Relaxed structures: Cu3Au(111) on Ta2C(01−11) (anti-CdI2 structure)

The metal film is strained to fit the substrate, and the learned potential PET-MAD placed it. DFT then relaxed the substrate's upper half and the film's two nearest planes, with the rest of the film rigid.

The substrate's slab alone (24 C and 48 Ta atoms), relaxed in r2SCAN+rVV10:
72
Lattice="-9.3085 0 0 0 -11.2343 0 0 0 26.8896" pbc="T T F"
C -6.205 -8.689 5.5
C -3.103 -8.689 5.5
C 0 -8.689 5.5
C -7.757 -3.072 5.5
C -4.654 -3.072 5.5
C -1.551 -3.072 5.5
Ta -7.757 -10.181 5.564
Ta -4.654 -10.181 5.564
Ta -1.551 -10.181 5.564
Ta -6.205 -4.563 5.564
Ta -3.102 -4.563 5.564
Ta 0 -4.563 5.564
Ta -7.757 -7.21 5.847
Ta -4.654 -7.21 5.847
Ta -1.551 -7.21 5.847
Ta -6.206 -1.593 5.847
Ta -3.103 -1.593 5.847
Ta 0 -1.593 5.847
Ta -6.206 -8.91 7.819
Ta -3.103 -8.91 7.819
Ta 0 -8.91 7.819
Ta -7.757 -3.292 7.819
Ta -4.655 -3.292 7.819
Ta -1.552 -3.292 7.819
C -7.757 -7.378 7.987
C -4.654 -7.378 7.987
C -1.551 -7.378 7.987
C -6.206 -1.761 7.987
C -3.103 -1.761 7.987
C 0 -1.761 7.987
Ta -6.206 -5.849 8.175
Ta -3.103 -5.849 8.175
Ta 0 -5.849 8.175
Ta -7.757 -0.232 8.175
Ta -4.654 -0.232 8.175
Ta -1.551 -0.232 8.175
Ta -7.757 -7.621 10.16
Ta -4.654 -7.621 10.16
Ta -1.551 -7.621 10.16
Ta -6.206 -2.004 10.16
Ta -3.103 -2.004 10.16
Ta 0 -2.004 10.16
C -6.206 -6.092 10.347
C -3.103 -6.092 10.347
C 0 -6.092 10.347
C -7.757 -0.475 10.347
C -4.654 -0.475 10.347
C -1.551 -0.475 10.347
Ta -6.205 -10.178 10.515
Ta -3.103 -10.178 10.515
Ta 0 -10.178 10.515
Ta -7.757 -4.561 10.515
Ta -4.654 -4.561 10.515
Ta -1.551 -4.561 10.515
Ta -6.205 -6.261 12.488
Ta -3.103 -6.261 12.488
Ta 0 -6.261 12.488
Ta -7.757 -0.644 12.488
Ta -4.654 -0.644 12.488
Ta -1.551 -0.644 12.488
C -6.206 -10.399 12.835
C -3.103 -10.399 12.835
C 0 -10.399 12.835
Ta -7.757 -8.907 12.77
Ta -4.654 -8.907 12.77
Ta -1.552 -8.907 12.77
C -7.757 -4.781 12.835
C -4.654 -4.781 12.835
C -1.551 -4.781 12.835
Ta -6.206 -3.29 12.77
Ta -3.103 -3.29 12.77
Ta 0 -3.29 12.77

The strained film alone (16 Au and 48 Cu atoms), relaxed in r2SCAN+rVV10:
64
Lattice="-9.3085 0 0 0 -11.2343 0 0 0 26.8896" pbc="T T F"
Au -9.255 -8.453 15.128
Au -4.601 -5.645 15.128
Au -9.255 -2.836 15.128
Au -4.601 -0.028 15.128
Cu -2.215 -9.973 15.229
Cu -6.872 -9.747 15.23
Cu -4.686 -8.454 15.239
Cu -6.869 -7.164 15.229
Cu -2.218 -6.939 15.23
Cu -0.032 -5.646 15.239
Cu -2.215 -4.356 15.229
Cu -6.872 -4.13 15.23
Cu -4.686 -2.837 15.239
Cu -6.869 -1.547 15.229
Cu -2.218 -1.321 15.23
Cu -0.032 -0.029 15.239
Au -2.986 -8.457 17.221
Au -7.641 -5.649 17.221
Au -2.986 -2.84 17.221
Au -7.641 -0.031 17.221
Cu -5.308 -9.884 17.252
Cu -0.653 -9.837 17.251
Cu -7.674 -8.457 17.259
Cu -0.654 -7.076 17.252
Cu -5.308 -7.028 17.251
Cu -3.02 -5.648 17.259
Cu -5.308 -4.267 17.252
Cu -0.653 -4.22 17.251
Cu -7.674 -2.839 17.259
Cu -0.654 -1.458 17.252
Cu -5.308 -1.411 17.251
Cu -3.02 -0.031 17.259
Cu -8.37 -9.861 19.31
Cu -3.716 -9.861 19.31
Au -6.043 -8.456 19.31
Cu -1.389 -8.456 19.31
Cu -8.37 -7.052 19.31
Cu -3.716 -7.052 19.31
Cu -6.043 -5.648 19.31
Au -1.389 -5.648 19.31
Cu -8.37 -4.244 19.31
Cu -3.716 -4.244 19.31
Au -6.043 -2.839 19.31
Cu -1.389 -2.839 19.31
Cu -8.37 -1.435 19.31
Cu -3.716 -1.435 19.31
Cu -6.043 -0.031 19.31
Au -1.389 -0.031 19.31
Cu -6.819 -9.861 21.456
Cu -2.164 -9.861 21.456
Au -9.146 -8.456 21.456
Cu -4.492 -8.457 21.456
Cu -6.819 -7.052 21.456
Cu -2.164 -7.052 21.456
Cu -9.146 -5.648 21.456
Au -4.492 -5.648 21.456
Cu -6.819 -4.244 21.456
Cu -2.164 -4.244 21.456
Au -9.146 -2.839 21.456
Cu -4.492 -2.839 21.456
Cu -6.819 -1.435 21.456
Cu -2.164 -1.435 21.456
Cu -9.146 -0.031 21.456
Au -4.492 -0.031 21.456
